Relaxed crystal structures

Li3VS4 (P-43m), relaxed in r2SCAN+rVV10:
{"group": "P-43m", "cell": {"a": 5.87}, "sites": [["Li", "3c", 0, 0.5, 0.5], ["V", "1b", 0.5, 0.5, 0.5], ["S", "4e", 0.2888, 0.2888, 0.2888]]}

Li4MgS3 (P-43m), relaxed in r2SCAN+rVV10:
{"group": "P-43m", "cell": {"a": 5.324}, "sites": [["S", "3c", 0, 0.5, 0.5], ["Mg", "1b", 0.5, 0.5, 0.5], ["Li", "4e", 0.2235, 0.2235, 0.2235]]}

LiSi (P-43m), relaxed in r2SCAN+rVV10:
{"group": "P-43m", "cell": {"a": 5.297}, "sites": [["Li", "3c", 0, 0.5, 0.5], ["Li", "1b", 0.5, 0.5, 0.5], ["Si", "4e", 0.1593, 0.1593, 0.1593]]}

Li3CoS4 (P-43m), relaxed in r2SCAN+rVV10:
{"group": "P-43m", "cell": {"a": 5.861}, "sites": [["Li", "3c", 0, 0.5, 0.5], ["Co", "1b", 0.5, 0.5, 0.5], ["S", "4e", 0.2959, 0.2959, 0.2959]]}

Li4MgTe3 (P-43m), relaxed in r2SCAN+rVV10:
{"group": "P-43m", "cell": {"a": 6.102}, "sites": [["Te", "3c", 0, 0.5, 0.5], ["Mg", "1b", 0.5, 0.5, 0.5], ["Li", "4e", 0.2281, 0.2281, 0.2281]]}

Li4CaS3 (P-43m), relaxed in r2SCAN+rVV10:
{"group": "P-43m", "cell": {"a": 5.566}, "sites": [["S", "3c", 0, 0.5, 0.5], ["Ca", "1b", 0.5, 0.5, 0.5], ["Li", "4e", 0.2267, 0.2267, 0.2267]]}

Li3NbS4 (P-43m), relaxed in r2SCAN+rVV10:
{"group": "P-43m", "cell": {"a": 5.993}, "sites": [["Li", "3c", 0, 0.5, 0.5], ["Nb", "1b", 0.5, 0.5, 0.5], ["S", "4e", 0.281, 0.281, 0.281]]}
